Relaxed surfaces of Mg2PN3 (Cmc21)

Miller indices refer to the conventional cell with roughly a = 9.7 Å, b = 5.6 Å, c = 4.7 Å. A slab's termination, or an adsorbate's site, needn't be the most stable one. Unless it was free, the lattice is the bulk crystal's, which may come from another functional.

A (100) slab with NH3 added as an adsorbate (H3Mg16N25P8), relaxed in r2SCAN with the first 24 atoms held:
52
Lattice="4.7095 5.652 0 -4.7095 5.652 0 0 0 22.3572" pbc="T T F"
Mg -0.067 3.743 6.02
Mg -2.422 7.561 6.02
Mg 2.288 7.561 6.02
Mg -0.067 9.395 6.02
N -0.339 1.729 6.103
N -2.694 3.923 6.103
N 2.015 3.923 6.103
N -0.339 7.381 6.103
P -0.014 0.927 7.469
P -2.369 4.725 7.469
P 2.341 4.725 7.469
N -0.699 5.036 7.495
N 4.01 5.036 7.495
N -3.054 6.268 7.495
N 1.655 6.268 7.495
P -0.014 6.579 7.469
N -0.352 1.714 8.853
N -2.707 3.938 8.853
N 2.002 3.938 8.853
N -0.352 7.366 8.853
Mg -0.124 3.77 9.098
Mg -2.479 7.534 9.098
Mg 2.23 7.534 9.098
Mg -0.124 9.422 9.098
Mg 2.241 4.73 10.743
Mg -0.094 0.941 10.757
Mg -2.488 4.695 10.758
Mg -0.152 6.609 10.781
N -0.363 4.561 10.978
N -2.683 6.749 10.997
N 1.981 6.783 11.008
N -0.35 10.183 11.032
N -0.691 2.25 12.308
N 1.662 3.444 12.303
P 0.006 3.776 12.345
P -2.395 7.541 12.391
P 2.368 7.573 12.373
N -0.711 7.833 12.42
N 1.646 9.103 12.408
P -0.039 9.386 12.425
N -0.26 4.61 13.717
N -2.852 6.768 13.73
Mg -0.213 0.899 13.82
Mg 2.218 4.721 13.803
Mg -2.347 4.81 13.79
N 2.163 6.749 13.75
N -0.407 10.162 13.794
Mg 0.095 6.633 13.959
H -0.513 8.691 15.211
H -1.69 7.544 15.374
N -0.702 7.74 15.577
H -0.521 7.709 16.572
